Relaxed structures: F-43m SiGe(110) on R-3m Ba2NF(10-14)

3 cells of SiGe(110) on 2 of Ba2NF(10-14), with [1-10] along [1-210]; the film is strained by +1.7% and −3.4% in the plane and +1.0% along its normal. The learned potential PET-MAD placed the film on the substrate, for up to three pairs of terminations. DFT then relaxed up to 6 Å on each side of the interface, with the rest of the substrate held and the rest of the film rigid, and the same atoms of each slab alone.

The interface (Ba32F16Ge36H6N16Si36), relaxed in r2SCAN+rVV10:
142
Lattice="3.9768 0 0 0 16.0306 0 0 0 60.48" pbc="T T F"
Ba 0.005 0.511 7.252
Ba 0.005 8.527 7.252
F 2.002 6.34 7.44
F 2.002 14.355 7.44
Ba 3.97 4.147 7.478
Ba 3.97 12.162 7.478
N 1.993 2.205 7.6
N 1.993 10.22 7.6
F 0.005 0.23 10.047
F 0.005 8.245 10.047
Ba 1.984 2.364 10.142
Ba 1.984 10.379 10.142
N 0 4.272 10.163
N 0 12.288 10.163
Ba 1.987 6.12 10.266
Ba 1.987 14.135 10.266
F 1.988 2.158 13.046
Ba 0 4.276 12.965
N 1.988 6.165 13.046
F 1.988 10.173 13.046
Ba 0 12.292 12.965
N 1.988 14.181 13.046
Ba 0 0.039 13.126
Ba 0 8.054 13.126
Ba 1.988 6.249 15.788
Ba 1.988 14.265 15.788
N 0 0.123 15.869
Ba 1.988 2.012 15.949
F 0 4.131 15.869
N 0 8.138 15.869
Ba 1.988 10.027 15.949
F 0 12.146 15.869
Ba 0 0.207 18.611
Ba 0 8.222 18.611
N 1.988 2.096 18.691
F 1.988 6.104 18.691
N 1.988 10.111 18.691
F 1.988 14.119 18.691
Ba 0 3.985 18.772
Ba 0 12 18.772
Ba 1.988 2.18 21.434
Ba 1.988 10.195 21.434
F 0 0.062 21.514
N 0 4.069 21.514
F 0 8.077 21.514
N 0 12.084 21.514
Ba 1.988 5.958 21.594
Ba 1.988 13.973 21.594
F 1.991 9.848 24.062
Ba 0 4.11 24.233
Ba 0 12.062 24.319
F 1.989 2.141 24.38
N 1.988 13.919 24.378
Ba 3.971 15.858 24.373
N 1.991 6.14 24.532
Ba 0.002 8.031 24.495
F 0.003 9.97 26.45
N 3.974 0.095 26.847
F 0 3.862 26.898
Ba 1.989 5.704 27.163
Ba 1.986 14.281 27.231
Ba 1.984 1.781 27.375
Ba 1.992 9.337 28.092
N 0 7.443 28.31
Si 3.976 6.737 29.856
Si 3.973 12.465 29.891
Ge 1.98 16.02 30.106
Ge 1.987 5.469 30.374
Si 3.968 1.167 30.742
Ge 1.985 11.371 30.706
Ge 3.971 8.131 32.026
Si 1.982 9.525 32.193
Ge 3.962 13.517 32.172
Si 1.975 14.92 32.23
Ge 3.972 2.884 32.334
Si 1.984 4.214 32.338
Ge 1.981 0.162 34.245
Si 3.97 6.904 34.15
Ge 1.981 10.824 34.235
Si 3.969 12.183 34.191
Si 3.97 1.495 34.277
Ge 1.982 5.571 34.282
Ge 3.969 2.84 36.217
Si 1.982 4.171 36.217
Ge 3.969 8.184 36.217
Si 1.982 9.514 36.217
Ge 3.969 13.527 36.217
Si 1.982 14.858 36.217
Ge 1.981 0.168 38.192
Si 3.97 1.499 38.193
Ge 1.981 5.512 38.192
Si 3.97 6.842 38.193
Ge 1.981 10.855 38.192
Si 3.97 12.186 38.193
Ge 3.969 2.84 40.168
Si 1.982 4.171 40.168
Ge 3.969 8.184 40.168
Si 1.982 9.514 40.168
Ge 3.969 13.527 40.168
Si 1.982 14.858 40.168
Ge 1.981 0.168 42.143
Si 3.97 1.499 42.144
Ge 1.981 5.512 42.143
Si 3.97 6.842 42.144
Ge 1.981 10.855 42.143
Si 3.97 12.186 42.144
Ge 3.969 2.84 44.119
Si 1.982 4.171 44.119
Ge 3.969 8.184 44.119
Si 1.982 9.514 44.119
Ge 3.969 13.527 44.119
Si 1.982 14.858 44.119
Ge 1.981 0.168 46.094
Si 3.97 1.499 46.095
Ge 1.981 5.512 46.094
Si 3.97 6.842 46.095
Ge 1.981 10.855 46.094
Si 3.97 12.186 46.095
Ge 3.973 2.843 48.066
Si 1.984 4.174 48.07
Ge 3.973 8.186 48.066
Si 1.984 9.518 48.07
Ge 3.973 13.53 48.066
Si 1.984 14.861 48.07
Ge 1.987 0.173 50.04
Si 3.975 1.508 50.046
Ge 1.987 5.516 50.04
Si 3.975 6.851 50.046
Ge 1.987 10.86 50.04
Si 3.975 12.195 50.046
Ge 3.976 2.865 51.998
Si 1.988 4.178 52.008
Ge 3.976 8.208 51.998
Si 1.988 9.521 52.008
Ge 3.976 13.552 51.998
Si 1.988 14.865 52.008
H 0.001 1.929 53.218
H 1.989 5.102 53.181
H 0.001 7.272 53.218
H 1.989 10.445 53.181
H 0.001 12.616 53.218
H 1.989 15.789 53.181

The strained slab of F-43m SiGe(110) alone (Ge36H6Si36), relaxed in r2SCAN+rVV10:
78
Lattice="3.9768 0 0 0 16.0306 0 0 0 38.4" pbc="T T F"
Ge 1.978 5.273 7.565
Ge 1.978 10.616 7.564
Ge 1.978 15.959 7.565
Si 3.966 1.095 8.324
Si 3.966 6.44 8.325
Si 3.966 11.783 8.324
Si 1.98 4.231 9.799
Si 1.98 9.575 9.799
Si 1.98 14.918 9.799
Ge 3.968 2.873 9.876
Ge 3.968 8.218 9.876
Ge 3.968 13.56 9.875
Ge 1.98 0.176 11.828
Ge 1.98 5.52 11.829
Ge 1.98 10.863 11.829
Si 3.968 1.521 11.87
Si 3.968 6.866 11.869
Si 3.968 12.209 11.869
Ge 3.967 2.871 13.834
Si 1.98 4.201 13.834
Ge 3.967 8.214 13.834
Si 1.98 9.545 13.834
Ge 3.967 13.558 13.834
Si 1.98 14.888 13.834
Ge 1.979 0.199 15.81
Si 3.968 1.529 15.81
Ge 1.979 5.543 15.81
Si 3.968 6.873 15.81
Ge 1.979 10.886 15.81
Si 3.968 12.216 15.81
Ge 3.967 2.871 17.785
Si 1.98 4.201 17.785
Ge 3.967 8.214 17.785
Si 1.98 9.545 17.785
Ge 3.967 13.558 17.785
Si 1.98 14.888 17.785
Ge 1.979 0.199 19.761
Si 3.968 1.529 19.761
Ge 1.979 5.543 19.761
Si 3.968 6.873 19.761
Ge 1.979 10.886 19.761
Si 3.968 12.216 19.761
Ge 3.967 2.871 21.736
Si 1.98 4.201 21.736
Ge 3.967 8.214 21.736
Si 1.98 9.545 21.736
Ge 3.967 13.558 21.736
Si 1.98 14.888 21.736
Ge 1.979 0.199 23.712
Si 3.968 1.529 23.712
Ge 1.979 5.543 23.712
Si 3.968 6.873 23.712
Ge 1.979 10.886 23.712
Si 3.968 12.216 23.712
Ge 3.971 2.873 25.683
Si 1.982 4.205 25.687
Ge 3.971 8.217 25.683
Si 1.982 9.548 25.687
Ge 3.971 13.56 25.683
Si 1.982 14.892 25.687
Ge 1.985 0.203 27.657
Si 3.973 1.538 27.663
Ge 1.985 5.547 27.657
Si 3.973 6.882 27.663
Ge 1.985 10.89 27.657
Si 3.973 12.225 27.663
Ge 3.974 2.896 29.615
Si 1.986 4.208 29.625
Ge 3.974 8.239 29.615
Si 1.986 9.552 29.625
Ge 3.974 13.582 29.615
Si 1.986 14.895 29.625
H 3.975 1.96 30.835
H 1.987 5.133 30.798
H 3.975 7.303 30.835
H 1.987 10.476 30.798
H 3.975 12.647 30.835
H 1.987 15.82 30.798
